Relaxed surfaces of C3H3O4N2F2 (P21/c)

Miller indices refer to the conventional cell with roughly a = 5.0 Å, b = 13.6 Å, c = 9.0 Å, beta = 105.8°. A slab's termination, or an adsorbate's site, needn't be the most stable one. Unless it was free, the lattice is the bulk crystal's, which may come from another functional.

A (010) slab (12 C, 8 F, 12 H, 8 N and 16 O atoms), relaxed in r2SCAN+rVV10:
56
Lattice="4.8746 0 0 -2.3471 8.6157 0 0 0 26.0578" pbc="T T F"
O 2.584 2.085 6.517
N 1.617 1.623 7.084
O 0.488 2.056 7.105
H 2.887 0.21 7.817
N 1.894 0.455 7.814
O 2.259 8.321 8.218
F -0.201 4.573 8.328
C -1.415 8.205 8.282
H 2.43 5.922 8.632
O -0.779 7.161 8.834
H -0.304 2.163 9.21
F 2.293 3.452 9.226
C -1.644 6.135 9.34
C -0.766 4.919 9.508
C 3.345 3.698 10.059
C 4.198 2.462 10.191
H 2.817 6.435 10.303
F 0.254 5.193 10.377
O 3.316 1.458 10.715
H 0.148 2.641 10.88
O 0.243 0.173 11.17
C 3.933 0.387 11.225
F 2.821 4.051 11.263
N 0.609 8.206 11.794
H -0.369 8.503 11.837
O 1.976 6.542 12.402
N 0.865 7.024 12.462
O 1.078 2.256 13.003
O -0.095 6.564 13.055
N 2.039 2.716 13.596
O 3.15 2.234 13.656
H 0.805 4.195 14.221
N 1.783 3.898 14.264
C 2.759 4.695 14.833
F 1.648 8.359 14.794
O -0.931 4.481 14.888
H -1.025 6.949 15.177
O 2.143 5.766 15.343
F 1.427 0.885 15.68
H 3.991 2.127 15.755
C 3.025 6.77 15.867
C 2.172 8.006 15.999
C 0.408 0.612 16.55
C -0.47 1.827 16.718
H -1.478 6.471 16.848
F 1.119 7.76 16.832
O 0.395 2.854 17.224
H 3.604 1.614 17.426
F 0.973 0.266 17.73
C -0.241 3.897 17.776
O 3.433 4.013 17.839
H 1.713 4.518 18.24
N 0.721 4.763 18.243
N 0.444 5.931 18.974
O -0.686 6.364 18.953
O 1.41 6.392 19.54

A (100) slab (36 C, 24 F, 36 H, 24 N and 48 O atoms), relaxed in r2SCAN+rVV10:
168
Lattice="8.9297 0 0 0 13.0292 0 0 0 28.5982" pbc="T T F"
O 3.472 9.458 6.496
O 7.937 10.086 6.496
H 1.047 9.171 7.048
H 5.512 10.372 7.048
N 8.001 9.272 7.402
N 3.537 10.272 7.402
N 0.326 8.743 7.62
N 4.791 10.801 7.62
F 8.657 0.186 8.065
F 4.192 6.329 8.065
O 7.074 8.868 8.074
O 2.609 10.676 8.074
O 1.972 7.718 8.599
O 6.437 11.826 8.599
C 0.704 8.066 8.781
C 5.168 11.478 8.781
H 1.849 1.271 8.945
H 6.314 5.243 8.945
F 4.517 8.22 9.12
F 0.052 11.324 9.12
O 4.214 1.709 9.328
O 8.679 4.805 9.328
C 4.049 6.947 9.266
H 6.764 6.932 9.318
H 2.299 12.612 9.318
C 8.514 12.597 9.266
C 1.89 0.509 9.722
H 6.644 0.54 9.716
H 2.179 5.974 9.716
C 6.355 6.005 9.722
C 2.592 6.983 9.665
O 0.022 7.824 9.741
O 4.486 11.72 9.741
C 7.057 12.561 9.665
C 0.508 0.275 10.275
C 4.973 6.24 10.275
C 3.816 1.58 10.449
C 8.281 4.934 10.449
F 8.862 1.451 10.642
F 4.397 5.064 10.642
H 2.464 7.505 10.612
H 6.929 12.039 10.612
O 6.32 2.696 10.66
O 1.855 3.818 10.66
O 2.683 0.958 10.823
O 7.148 5.557 10.823
O 1.952 9.786 11.074
O 6.417 9.757 11.074
F 5.028 7.02 11.394
H 8.329 8.519 11.381
H 3.865 11.025 11.381
F 0.563 12.524 11.394
N 4.42 2.022 11.623
N 5.612 2.708 11.647
N 1.147 3.806 11.647
N 8.885 4.492 11.623
N 7.789 8.526 12.248
N 6.594 9.206 12.152
N 2.129 10.338 12.152
N 3.325 11.018 12.248
H 3.911 2.044 12.51
H 8.376 4.47 12.51
F 7.195 0.577 12.701
O 1.398 3.259 12.71
O 5.863 3.255 12.71
F 2.73 5.938 12.701
O 0.548 7.446 13.124
O 5.832 9.199 13.094
O 1.368 10.345 13.094
O 5.013 12.098 13.124
F 3.192 7.983 13.335
F 7.657 11.561 13.335
C 8.285 7.979 13.419
C 3.821 11.565 13.419
H 0.666 1.151 13.522
H 5.13 5.363 13.522
C 2.699 6.79 13.766
C 7.164 12.753 13.766
H 5.487 7.046 14.032
H 1.022 12.498 14.032
O 3.073 1.451 14.098
O 7.538 5.064 14.098
C 0.623 0.435 14.342
C 5.088 6.079 14.342
C 1.279 6.95 14.256
C 5.744 12.594 14.256
O 7.759 7.965 14.5
O 3.294 11.578 14.5
H 5.345 0.531 14.567
H 0.88 5.983 14.567
C 8.133 0.276 14.832
C 3.668 6.239 14.832
H 1.237 7.666 15.077
H 5.702 11.878 15.077
C 2.547 1.465 15.179
C 7.011 5.05 15.179
F 7.64 1.468 15.263
F 3.175 5.046 15.263
O 1.354 0.932 15.474
O 5 2.685 15.504
O 0.535 3.83 15.504
O 5.819 5.583 15.474
F 3.637 7.092 15.897
O 0.504 9.774 15.888
O 4.969 9.77 15.888
F 8.102 12.452 15.897
H 6.921 8.559 16.089
H 2.456 10.985 16.089
N 3.043 2.011 16.35
N 4.238 2.692 16.447
N 8.703 3.823 16.447
N 7.507 4.503 16.35
N 6.412 8.537 16.975
N 5.22 9.223 16.951
N 0.755 10.321 16.951
N 1.947 11.007 16.975
F 5.804 0.505 17.205
H 2.503 2.004 17.217
H 6.968 4.511 17.217
F 1.339 6.01 17.205
O 4.415 3.243 17.524
O 8.88 3.272 17.524
O 8.149 7.473 17.775
O 3.684 12.071 17.775
O 4.512 9.211 17.938
O 0.047 10.333 17.938
H 8.368 0.99 17.986
H 3.903 5.524 17.986
F 1.97 7.965 17.956
F 6.435 11.579 17.956
C 7.016 8.095 18.149
C 2.551 11.449 18.149
C 1.394 6.789 18.323
C 5.859 12.755 18.323
C 8.24 0.468 18.933
O 1.881 1.309 18.857
O 6.346 5.206 18.857
C 3.775 6.047 18.933
C 0.012 7.024 18.876
H 4.188 7.055 18.882
C 4.477 12.52 18.876
H 8.653 12.489 18.882
H 4.068 0.417 19.28
C 6.783 0.432 19.332
C 2.318 6.082 19.332
H 8.533 6.098 19.28
O 6.618 8.224 19.271
O 2.153 11.32 19.271
F 6.316 1.705 19.479
F 1.851 4.81 19.479
H 0.054 7.786 19.653
H 4.519 11.758 19.653
C 1.199 1.551 19.818
C 5.664 4.963 19.818
O 8.86 1.203 19.999
O 4.396 5.312 19.999
O 3.759 2.353 20.524
O 8.223 4.161 20.524
F 2.176 6.701 20.533
F 6.64 12.843 20.533
N 1.576 2.228 20.978
N 6.041 4.287 20.978
N 2.831 2.757 21.197
N 7.295 3.757 21.197
H 0.855 2.657 21.551
H 5.32 3.858 21.551
O 7.36 2.943 22.102
O 2.895 3.572 22.102

A (120) slab (36 C, 24 F, 36 H, 24 N and 48 O atoms), relaxed in r2SCAN+rVV10:
168
Lattice="8.9297 0 0 2.5626 16.0699 0 0 0 29.4689" pbc="T T F"
O 6.17 14.707 6.488
H 8.01 15.604 7.483
N 6.226 14.701 7.702
N 7.391 15.286 8.215
O 5.405 14.288 8.486
F 5.583 8.477 9.384
F 2.731 15.12 9.449
C 7.874 15.113 9.507
O 9.067 15.703 9.531
H 7.878 7.463 9.705
O 1.259 6.74 9.823
F 8.756 1.156 9.934
H 2.558 11.458 9.983
O 9.562 12.67 10.026
O 3.247 4.956 10.315
N 1.799 10.848 10.287
N 9.535 11.522 10.446
O 4.414 12.312 10.351
O 7.325 14.554 10.419
C 11.215 15.956 10.419
O 3.359 9.368 10.512
H 5.048 15.57 10.494
H 3.624 7.319 10.725
C 5.463 8.441 10.736
C 9.735 6.181 10.78
C 7.828 7.536 10.791
C 9.779 15.648 10.775
H 2.13 1.197 10.944
F 5.927 6.139 10.863
C 2.139 9.67 10.948
O 8.585 10.941 10.924
N 2.503 4.442 11.118
C 4.014 8.255 11.128
H 8.205 8.507 11.113
F 5.925 9.633 11.212
H 6.392 13.147 11.212
H 9.698 14.655 11.209
C 2.099 0.159 11.274
C 6.406 7.344 11.256
O 8.576 6.483 11.402
H 6.824 0.336 11.452
O 4.55 1.157 11.517
N 1.331 5.098 11.468
N 4.649 12.17 11.544
C 3.248 15.834 11.615
O 2.664 3.386 11.708
O 1.476 9.042 11.73
N 5.865 12.668 11.947
F 3.212 14.535 12.045
H 0.807 4.62 12.203
H 3.9 8.293 12.211
O 3.917 11.655 12.363
O 2.85 0.004 12.481
C 4.048 0.619 12.459
F 0.196 0.523 12.632
F 6.35 7.369 12.623
F 4.029 5.722 13.09
F 10.229 12.649 13.11
C 6.382 12.508 13.225
O 7.588 13.086 13.229
O 6.457 1.622 13.338
H 9.699 8.588 13.45
H 6.414 4.773 13.454
N 4.575 0.483 13.743
O 8.758 4.103 13.689
F 9.734 14.688 13.742
O 7.797 9.81 13.816
N 9.111 8.095 14.125
O 2.955 9.602 14.117
C 9.725 13.38 14.138
N 5.747 1.068 14.155
O 5.861 11.967 14.165
H 3.603 13.042 14.244
O 1.793 2.328 14.301
O 1.827 6.675 14.257
N 7.928 8.751 14.411
H 4.051 0.024 14.491
C 6.367 4.913 14.533
C 3.984 5.81 14.451
C 8.315 12.944 14.458
C 8.26 3.547 14.635
F 4.464 3.527 14.684
H 2.18 4.666 14.663
H 3.19 14.728 14.685
H 6.75 5.898 14.806
F 4.466 7.037 14.785
C 9.599 7.017 14.834
H 8.302 11.905 14.784
C 2.563 5.651 14.935
C 4.946 4.754 15.018
H 4.879 10.54 14.978
C 3.177 13.69 15.011
N 1.002 1.812 15.058
O 7.103 3.889 15.211
O 7.137 8.236 15.168
H 7.89 13.592 15.225
N 8.748 2.469 15.344
N 3.183 9.496 15.314
C 10.697 13.254 15.33
O 5.631 14.667 15.303
O 5.975 0.962 15.352
O 1.133 0.754 15.653
N 4.355 10.08 15.726
F 10.688 11.946 15.727
O 9.101 6.461 15.78
H 8.161 1.976 16.019
H 2.516 5.791 16.015
O 2.473 8.942 16.131
O 3.904 13.548 16.24
C 5.11 14.126 16.243
F 4.901 4.842 16.379
F 10.193 13.985 16.359
F 2.58 3.195 16.846
F 8.734 10.041 16.837
C 4.882 9.945 17.01
O 6.079 10.56 16.987
O 7.575 14.979 17.105
H 5.029 2.27 17.258
H 8.123 5.944 17.266
F 8.28 12.099 17.424
N 5.627 13.966 17.521
O 7.453 1.522 17.739
O 6.265 7.178 17.761
C 8.245 10.8 17.853
N 6.843 14.464 17.925
N 7.599 5.466 18.001
O 4.379 9.407 17.952
H 2.105 10.228 18.016
O 9.284 4.081 18.067
C 2.524 3.22 18.213
C 6.83 10.405 18.195
F 3.005 0.931 18.257
C 4.915 2.309 18.341
H 10.724 11.979 18.26
H 5.1 13.487 18.257
H 0.725 2.057 18.356
N 6.427 6.122 18.351
C 6.791 0.894 18.521
H 6.799 9.367 18.524
O 2.907 15.692 18.545
F 3.002 4.425 18.606
C 3.467 2.123 18.733
C 1.102 3.028 18.678
H 5.306 3.245 18.744
C 8.125 4.383 18.689
C 10.643 10.985 18.694
O 5.571 1.196 18.957
H 6.445 11.064 18.974
O 4.167 12.08 19.049
N 10.887 15.112 19.022
C 9.207 10.678 19.05
O 7.078 14.322 19.118
O 5.683 5.608 19.154
N 9.693 15.786 19.182
O 10.86 13.964 19.443
F 9.103 9.408 19.534
H 8.934 15.176 19.486
O 7.67 3.824 19.646
H 1.051 3.101 19.763
O 2.425 10.931 19.938
C 3.618 11.521 19.962
F 8.761 11.514 20.02
F 3.347 2.087 20.085
O 6.088 12.346 20.983
N 4.101 11.348 21.254
N 5.266 11.933 21.767
H 3.482 11.03 21.986
O 5.322 11.927 22.981

A (110) slab (36 C, 24 F, 36 H, 24 N and 48 O atoms), relaxed in r2SCAN+rVV10 with the first 103 atoms held:
168
Lattice="8.9297 0 0 1.2813 13.8521 0 0 0 30.0684" pbc="T T F"
O 3.165 10.235 10.934
F 4.001 6.131 11.034
C 0.487 0.081 11.112
H 6.391 5.331 11.584
N 9.038 8.69 11.557
H 5.112 11.292 11.572
N 7.832 9.34 11.73
C 3.83 1.102 11.787
F 1.745 12.77 11.829
O 2.642 0.5 11.909
F 8.927 1.056 11.922
O 8.797 4.865 11.982
O 1.822 7.4 11.982
N 3.367 10.423 12.121
C 3.978 6.568 12.328
F 4.468 7.836 12.327
O 6.311 2.11 12.429
N 4.574 11.034 12.404
C 9.564 7.784 12.461
C 6.363 5.713 12.605
H 6.758 6.729 12.647
O 7.083 8.971 12.61
H 2.172 5.526 12.816
O 1.846 3.284 12.853
C 2.567 6.542 12.859
C 8.295 4.471 13.003
O 2.618 10.145 13.034
N 4.356 1.221 13.06
F 4.462 4.419 13.137
C 4.952 5.688 13.136
N 5.563 1.832 13.343
O 7.107 4.856 13.482
O 9.062 7.39 13.481
F 8.932 11.199 13.541
O 6.287 11.755 13.554
F 8.466 13.337 13.635
N 1.098 2.915 13.734
C 5.099 11.154 13.677
H 3.818 0.963 13.891
N 8.821 3.565 13.906
H 2.539 6.924 13.879
F 4.928 6.124 14.43
C 8.443 12.175 14.352
O 1.3 2.012 14.527
O 5.765 2.02 14.53
H 2.293 11.846 14.495
H 1.926 13.601 14.57
H 8.283 3.233 14.711
O 4.597 10.805 14.714
C 7.032 11.855 14.777
C 1.898 12.655 15.11
H 8.296 7.425 15.177
O 4.333 13.706 15.173
H 7.004 10.909 15.318
O 1.883 8.638 15.358
O 6.348 8.646 15.361
H 6.636 12.664 15.393
F 2.72 4.534 15.458
C 9.417 12.336 15.536
H 5.11 3.734 16.008
N 7.757 7.093 15.981
H 3.831 9.695 15.996
N 6.55 7.743 16.154
C 3.83 13.357 16.211
F 9.393 11.173 16.253
O 2.642 12.755 16.333
F 8.927 13.311 16.346
O 7.516 3.268 16.406
O 0.541 5.803 16.406
N 2.086 8.827 16.545
C 2.697 4.971 16.752
F 3.186 6.239 16.751
N 3.292 9.437 16.828
O 5.03 0.513 16.853
C 8.283 6.188 16.884
C 5.082 4.116 17.028
O 5.802 7.374 17.034
H 5.477 5.132 17.071
H 0.89 3.929 17.24
O 0.565 1.688 17.277
C 1.285 4.945 17.283
C 7.014 2.874 17.427
O 1.337 8.548 17.458
N 4.356 13.477 17.484
F 3.181 2.822 17.56
C 3.671 4.091 17.56
N 4.282 0.235 17.767
O 5.826 3.259 17.905
O 7.781 5.793 17.905
F 7.651 9.602 17.965
O 5.006 10.158 17.978
C 3.818 9.557 18.101
F 7.185 11.74 18.059
N 8.747 1.318 18.158
N 7.54 1.969 18.33
H 1.258 5.328 18.303
H 3.818 13.219 18.315
C 7.161 10.578 18.776
F 3.647 4.527 18.854
H 1.012 10.25 18.919
O 4.484 0.423 18.954
O 8.949 0.415 18.951
H 7.001 1.636 19.135
O 4.649 11.749 6.392
H 6.468 12.869 7.16
N 4.705 12.001 7.579
N 5.851 12.727 7.947
O 3.9 11.736 8.439
O 7.587 13.312 9.124
F 8.522 1.033 9.164
F 1.263 12.732 9.168
C 6.369 12.784 9.238
C 9.732 13.76 9.926
H 3.575 13.458 10.065
H 1.92 1.356 10.159
O 5.825 12.439 10.252
C 8.305 13.504 10.353
C 1.899 0.406 10.692
O 4.319 1.477 10.756
H 6.623 0.515 10.883
H 9.649 9.147 10.889
O 7.634 10.244 10.932
H 8.246 12.607 10.97
H 9.57 12.006 18.959
O 3.31 9.213 19.131
C 5.75 10.251 19.197
C 9.543 11.07 19.517
H 6.911 5.667 19.552
F 1.444 2.982 19.719
H 5.726 9.299 19.728
O 3.118 12.104 19.677
H 5.353 11.048 19.824
O 5.105 7.031 19.889
C 8.132 10.756 19.951
H 3.979 2.269 20.339
N 6.415 5.349 20.386
N 5.274 6.101 20.658
F 8.098 9.625 20.701
O 1.338 11.203 20.748
C 2.535 11.773 20.673
F 7.643 11.767 20.727
O 8.18 4.112 20.755
O 6.345 1.584 20.895
C 1.429 3.298 21.048
F 1.931 4.551 21.166
C 7.008 4.496 21.304
C 3.831 2.467 21.4
F 1.945 1.056 21.473
H 8.567 2.216 21.508
O 5.075 12.494 21.514
C 8.95 3.234 21.581
O 4.563 5.77 21.578
H 4.195 3.46 21.669
C 5.723 1.134 21.82
C 2.373 2.316 21.769
O 8.258 0.024 22.005
N 2.979 11.898 21.994
O 4.497 1.476 22.198
N 4.194 12.451 22.348
O 6.589 4.159 22.375
H 8.928 3.566 22.617
N 6.151 0.168 22.734
H 2.291 11.944 22.738
N 8.664 13.394 22.694
F 2.208 2.49 23.107
H 6.741 13.511 23.275
O 8.76 12.409 23.406
O 4.279 12.811 23.511

A (11-1) slab (36 C, 24 F, 36 H, 24 N and 48 O atoms), relaxed in r2SCAN+rVV10:
168
Lattice="8.9788 0 0 -1.3722 13.8434 0 0 0 28.0959" pbc="T T F"
O 1.013 4.866 6.652
O 7.517 5.998 6.795
O 3.824 1.545 7.556
H 5.155 5.934 7.651
N 0.839 4.487 7.781
C 7.664 5.647 7.927
O 6.002 3.099 8.038
H 0.58 13.595 8.127
H 5.718 7.523 8.226
H 1.314 1.408 8.303
F 2.762 6.653 8.284
O 1.544 3.721 8.43
N -0.254 4.963 8.497
C 5.568 6.477 8.502
H 3.02 11.78 8.524
F 7.259 12.399 8.49
F 7.899 0.616 8.552
C 3.849 1.52 8.749
C 1.736 0.555 8.835
O 6.787 5.885 8.942
O 1.132 10.536 8.874
N 5.929 2.742 9.19
F 3.543 8.423 9.309
C 7.024 13.45 9.316
H -0.321 4.571 9.435
O 2.908 0.953 9.547
C 3.281 7.087 9.459
N 2.961 11.56 9.509
N 4.83 2.011 9.602
C 4.629 6.377 9.681
H -0.537 9.137 9.659
O 4.855 12.626 9.682
N 1.859 10.781 9.824
C 0.776 0.064 9.889
F 4.379 5.074 9.974
O 6.734 2.971 10.084
O 1.125 7.611 10.162
C 4.002 11.882 10.382
C 6.026 13.074 10.39
N -0.783 8.603 10.487
O 6.494 9.973 10.487
H 4.827 1.801 10.599
C 2.287 6.88 10.581
F -0.054 12.837 10.553
H 2.048 5.82 10.687
F 0.543 1.025 10.818
F 5.199 6.934 10.791
H 7.148 0.104 10.992
O 1.703 10.436 10.973
H 6.418 12.272 11.012
C 0.201 7.828 11.099
N 7.086 9.123 11.139
O 2.294 3.499 11.257
O -0.169 4.623 11.319
H 2.675 7.283 11.517
O 4.098 11.563 11.536
O 4.943 0.56 12.096
H 6.435 4.687 12.101
O 0.212 7.416 12.226
O 6.785 8.692 12.226
N 2.071 3.1 12.376
C -0.069 4.281 12.466
H 1.837 12.202 12.531
O 7.302 1.747 12.638
H 2.574 0.02 12.76
F 3.952 5.183 12.8
H 6.986 6.238 12.806
F -0.493 11.116 12.813
O 2.751 2.321 13.03
C 6.816 5.177 12.998
H 4.264 10.394 13.002
N 0.955 3.562 13.05
F -1.242 13.145 13.165
C 5.058 0.257 13.254
C 1.628 12.991 13.254
O 8.027 4.55 13.44
O 2.455 9.025 13.368
F 4.731 7.009 13.723
N 7.166 1.389 13.788
C -0.691 12.054 13.777
C 4.496 5.686 13.944
H 0.89 3.22 14.01
N 4.259 10.099 13.979
O 2.825 13.352 13.956
N 6.092 0.583 14.117
H 0.482 7.463 14.086
O 6.154 11.174 14.14
C 5.855 4.997 14.151
N 3.185 9.294 14.308
C 0.691 12.472 14.319
F 5.62 3.673 14.372
O 7.896 1.658 14.728
O 2.324 6.133 14.655
C 5.293 10.425 14.842
C 7.351 11.535 14.842
F 1.242 11.381 14.931
N 0.417 7.12 15.046
H 6.087 0.288 15.094
C 3.535 5.505 15.097
O 7.6 8.361 15.066
H 3.365 4.444 15.29
F 6.399 5.499 15.296
H 7.777 10.663 15.336
F 0.493 13.41 15.282
O 3.049 8.935 15.458
C 1.442 6.402 15.63
H 7.141 12.324 15.565
N -0.699 7.582 15.72
O 3.566 1.99 15.87
O 1.16 3.267 15.87
H 3.916 5.996 15.995
O 5.408 10.123 16
H 7.676 3.4 16.578
O 4.881 12.963 16.56
O 1.541 6.059 16.777
O 8.057 7.184 16.839
N 3.265 1.56 16.957
C 1.172 2.854 16.997
O 8.648 0.247 17.123
H 3.203 10.578 17.104
H 2.561 12.254 17.084
F 5.152 3.749 17.305
F 0.829 9.658 17.278
H 8.303 4.862 17.409
C 8.064 3.803 17.515
H 5.524 8.881 17.497
F 0.054 11.689 17.543
O 3.857 0.71 17.609
N 2.155 2.08 17.609
C 2.952 11.452 17.706
C 4.977 12.644 17.714
O 0.248 3.071 17.934
O 3.617 7.712 18.012
F 5.972 5.608 18.122
C 0.597 10.619 18.207
N 7.12 13.745 18.272
H 1.909 1.545 18.437
C 5.722 4.306 18.415
O 4.124 11.9 18.414
N 5.521 8.671 18.493
O 7.443 9.73 18.549
C 7.07 3.595 18.637
N 6.017 12.966 18.587
H 1.693 6.111 18.661
F 6.808 2.259 18.787
C 1.955 11.075 18.78
N 4.422 7.941 18.906
O 0.241 0.147 19.222
O 3.564 4.798 19.154
C 6.502 9.162 19.347
C -0.364 10.127 19.261
F 2.452 10.066 19.544
C 4.783 4.205 19.594
N 1.626 5.719 19.599
F 1.72 12.127 19.606
H 5.959 12.746 19.572
O -0.172 6.961 19.666
F 7.589 4.03 19.811
H 0.058 9.275 19.792
H 4.633 3.159 19.87
H -0.58 10.931 19.969
O 4.349 7.583 20.058
C 2.687 5.036 20.169
N 0.534 6.195 20.315
H 5.196 4.749 20.445
O 6.527 9.137 20.54
O 2.834 4.685 21.301
O 0.359 5.817 21.444

A (12-1) slab (36 C, 24 F, 36 H, 24 N and 48 O atoms), relaxed in r2SCAN+rVV10 with the first 89 atoms held:
168
Lattice="8.9788 0 0 -2.7444 16.0399 0 0 0 27.5774" pbc="T T F"
O -0.258 4.217 10.918
H 1.998 5.378 10.853
O 0.957 7.179 10.881
C 2.175 6.438 11.04
F 5.035 6.469 11.237
N 2.862 11.328 11.208
H -0.155 15.227 11.179
N 2 2.439 11.27
N 1.803 10.444 11.29
F 6.375 14.43 11.319
C 0.256 14.233 11.353
O 7.314 0.802 11.491
O 2.724 1.507 11.574
C -2.064 13.201 11.574
N -0.942 7.94 11.655
O 4.76 12.304 11.682
C 2.319 15.267 11.685
H 6.392 3.993 11.75
C -0.112 3.501 11.875
C 0.112 7.083 11.913
H 2.586 6.591 12.038
N 0.942 2.644 12.134
C 3.916 11.357 12.103
O 1.474 14.319 12.106
O 6.255 9.077 12.214
C -0.68 13.422 12.214
O 1.665 9.781 12.297
C 5.979 12.391 12.435
N 7.176 0.139 12.498
N 6.978 8.145 12.518
F -0.14 12.194 12.469
F 3.943 4.115 12.551
H 6.39 11.396 12.609
N 3.373 15.295 12.58
C 6.803 4.146 12.748
H 0.939 2.015 12.941
O 8.022 3.405 12.907
H 6.98 5.206 12.935
O 0.258 6.366 12.87
O 4.061 10.679 13.088
H 5.802 12.906 13.379
F -0.871 14.027 13.417
H 3.37 14.731 13.434
O 7.9 0.149 13.479
O 6.84 7.403 13.468
F 5.676 2.256 13.603
C 5.868 3.589 13.792
C 4.483 4.267 13.796
F 4.675 5.599 13.985
O 3.511 0.453 14.119
O 2.451 7.706 14.109
H 4.237 9.164 14.154
F -0.501 9.868 14.171
H 1.805 10.989 14.208
O 3.546 13.216 14.5
H 0.434 5.84 14.646
O 1.115 1.489 14.718
H 3.371 2.65 14.653
O 2.329 4.451 14.681
C 3.548 3.71 14.839
F 6.408 3.741 15.037
N 4.234 8.6 15.008
H 1.217 12.499 14.979
N 3.175 7.716 15.09
F -1.232 11.702 15.119
N 0.628 15.751 15.069
C 1.628 11.505 15.153
O 5.942 14.114 15.291
C -0.692 10.473 15.373
O 1.352 14.818 15.373
H 7.765 1.265 15.55
N 0.43 5.212 15.454
O 6.132 9.576 15.482
C 3.691 12.539 15.485
C 1.26 0.773 15.674
C 1.484 4.355 15.713
H 3.959 3.863 15.837
C 5.288 8.629 15.902
O 2.847 11.591 15.906
N -0.43 15.956 15.933
O 7.627 6.349 16.014
C 0.692 10.694 16.014
O 3.037 7.053 16.096
C -1.628 9.663 16.234
N -0.628 5.417 16.318
F 1.232 9.466 16.268
N 5.804 13.451 16.297
H -1.217 8.668 16.408
N 4.745 12.567 16.379
O 0.772 5.837 6.494
O -0.332 13.503 6.464
H 1.924 0.325 6.632
O 3.797 2.254 6.636
H 1.535 14.804 6.615
F 5.847 15.232 6.587
O 7.267 6.806 7.044
H 1.308 1.875 7.265
F 7.837 1.086 7.383
N 0.605 5.091 7.424
N 0.397 13.342 7.421
N 1.505 14.206 7.429
C 1.716 0.901 7.535
O 5.982 3.555 7.558
O 1.268 4.104 7.718
C 5.624 15.925 7.732
C 3.822 1.857 7.761
H 5.013 6.591 7.94
O 3.45 15.065 7.875
C 7.476 6.166 8.03
O 2.889 1.058 8.335
N -0.421 5.357 8.327
O 0.271 12.572 8.341
C 2.598 14.12 8.273
C 0.747 0.148 8.408
N 5.881 2.904 8.571
C 4.667 15.171 8.628
N 4.796 2.064 8.73
F 2.582 6.871 8.756
F -1.468 14.974 8.76
C 5.426 6.808 8.925
H 5.064 14.183 8.857
H 5.56 7.886 9.03
H -0.458 4.692 9.1
O 6.659 6.121 9.122
O 2.764 13.351 9.187
O 6.65 2.905 9.525
H 4.481 15.733 9.543
F 0.509 0.819 9.564
H 4.766 1.591 9.63
F 4.294 4.959 9.837
C 4.493 6.292 9.994
C 3.118 6.989 9.995
F 3.341 8.323 10.209
O 2.145 3.188 10.331
O 1.074 10.443 10.314
H 2.838 11.917 10.373
F -1.877 12.592 10.376
H 0.429 13.718 10.407
O 2.183 15.93 10.691
H -0.838 8.672 10.962
F 5.27 1.415 16.281
C 8.138 1.341 16.568
H -0.538 15.219 16.622
O 0.404 0.629 16.695
O 1.653 3.655 16.681
H 8.277 2.382 16.864
O 5.42 7.979 16.897
F 4.109 15.44 17.033
H 7.184 10.166 17.188
F 0.5 11.306 17.212
O -0.765 4.667 17.258
H 4.701 12.08 17.263
O 6.528 13.451 17.279
C 7.141 0.665 17.482
C 5.802 1.434 17.546
F 6.059 2.721 17.852
H 1.824 15.857 18.228
C 4.812 0.84 18.519
O 3.663 1.685 18.454
H 1.658 2.953 18.483
F 7.626 0.522 18.735
N 1.689 2.264 19.234
C 2.657 1.278 19.275
H 5.23 0.838 19.526
O -0.335 3.018 19.613
O 2.658 0.254 19.894
N 0.502 2.215 19.983
O 0.433 1.436 20.899
